Relaxed crystal structures

RbZnScTe3 (Cmcm), relaxed in r2SCAN+rVV10:
{"group": "Cmcm", "cell": {"a": 4.248, "b": 15.992, "c": 11.218}, "sites": [["Rb", "4c", 0, 0.2501, 0.25], ["Zn", "4c", 0, 0.5384, 0.25], ["Sc", "4a", 0, 0, 0], ["Te", "4c", 0, 0.9363, 0.25], ["Te", "8f", 0, 0.3769, 0.5507]]}

CsYZnTe3 (Cmcm), relaxed in r2SCAN+rVV10:
{"group": "Cmcm", "cell": {"a": 4.385, "b": 16.73, "c": 11.639}, "sites": [["Cs", "4c", 0, 0.2557, 0.25], ["Zn", "4c", 0, 0.5404, 0.25], ["Y", "4a", 0, 0, 0], ["Te", "4c", 0, 0.9419, 0.25], ["Te", "8f", 0, 0.3768, 0.5575]]}

NaZnScTe3 (Cmcm), relaxed in r2SCAN+rVV10:
{"group": "Cmcm", "cell": {"a": 4.166, "b": 14.463, "c": 11.158}, "sites": [["Na", "4c", 0, 0.2364, 0.25], ["Zn", "4c", 0, 0.5297, 0.25], ["Sc", "4a", 0, 0, 0], ["Te", "4c", 0, 0.9157, 0.25], ["Te", "8f", 0, 0.3652, 0.5595]]}

RbScZnPo3 (Cmcm), relaxed in r2SCAN+rVV10:
{"group": "Cmcm", "cell": {"a": 4.35, "b": 16.241, "c": 11.485}, "sites": [["Rb", "4c", 0, 0.2468, 0.25], ["Zn", "4c", 0, 0.5396, 0.25], ["Sc", "4a", 0, 0, 0], ["Po", "4c", 0, 0.9339, 0.25], ["Po", "8f", 0, 0.3739, 0.5481]]}

LiYZnTe3 (Cmc21), relaxed in r2SCAN+rVV10:
{"group": "Cmc2_1", "cell": {"a": 4.345, "b": 23.465, "c": 7.116}, "sites": [["Li", "4a", 0, 0.9547, 0.375], ["Zn", "4a", 0, 0.3768, 0.1113], ["Y", "4a", 0, 0.17, 0.2198], ["Te", "4a", 0, 0.7257, 0.4555], ["Te", "4a", 0, 0.3875, 0.4808], ["Te", "4a", 0, 0.067, 0.4847]]}

LiYTe2 (R-3m), relaxed in r2SCAN+rVV10:
{"group": "R-3m", "cell": {"a": 4.326, "c": 21.069}, "sites": [["Li", "3a", 0, 0, 0], ["Y", "3b", 0, 0, 0.5], ["Te", "6c", 0, 0, 0.2517]]}

LiYZnPo3 (Cmc21), relaxed in r2SCAN+rVV10:
{"group": "Cmc2_1", "cell": {"a": 4.455, "b": 24.091, "c": 7.284}, "sites": [["Li", "4a", 0, 0.9527, 0.375], ["Zn", "4a", 0, 0.3748, 0.1099], ["Y", "4a", 0, 0.1693, 0.2273], ["Po", "4a", 0, 0.7283, 0.4526], ["Po", "4a", 0, 0.3872, 0.4839], ["Po", "4a", 0, 0.0661, 0.4844]]}

CsScCdPo3 (Cmcm), relaxed in r2SCAN+rVV10:
{"group": "Cmcm", "cell": {"a": 4.459, "b": 17.02, "c": 11.73}, "sites": [["Cs", "4c", 0, 0.2453, 0.25], ["Cd", "4c", 0, 0.5424, 0.25], ["Sc", "4a", 0, 0, 0], ["Po", "4c", 0, 0.9336, 0.25], ["Po", "8f", 0, 0.378, 0.5357]]}

KLuZnPo3 (Cmcm), relaxed in r2SCAN+rVV10:
{"group": "Cmcm", "cell": {"a": 4.404, "b": 15.676, "c": 11.681}, "sites": [["K", "4c", 0, 0.2448, 0.25], ["Zn", "4c", 0, 0.538, 0.25], ["Lu", "4a", 0, 0, 0], ["Po", "4c", 0, 0.9276, 0.25], ["Po", "8f", 0, 0.3662, 0.5556]]}

KLuCdPo3 (Cmcm), relaxed in r2SCAN+rVV10:
{"group": "Cmcm", "cell": {"a": 4.497, "b": 15.758, "c": 11.843}, "sites": [["K", "4c", 0, 0.2402, 0.25], ["Cd", "4c", 0, 0.5384, 0.25], ["Lu", "4a", 0, 0, 0], ["Po", "4c", 0, 0.9208, 0.25], ["Po", "8f", 0, 0.3647, 0.5452]]}
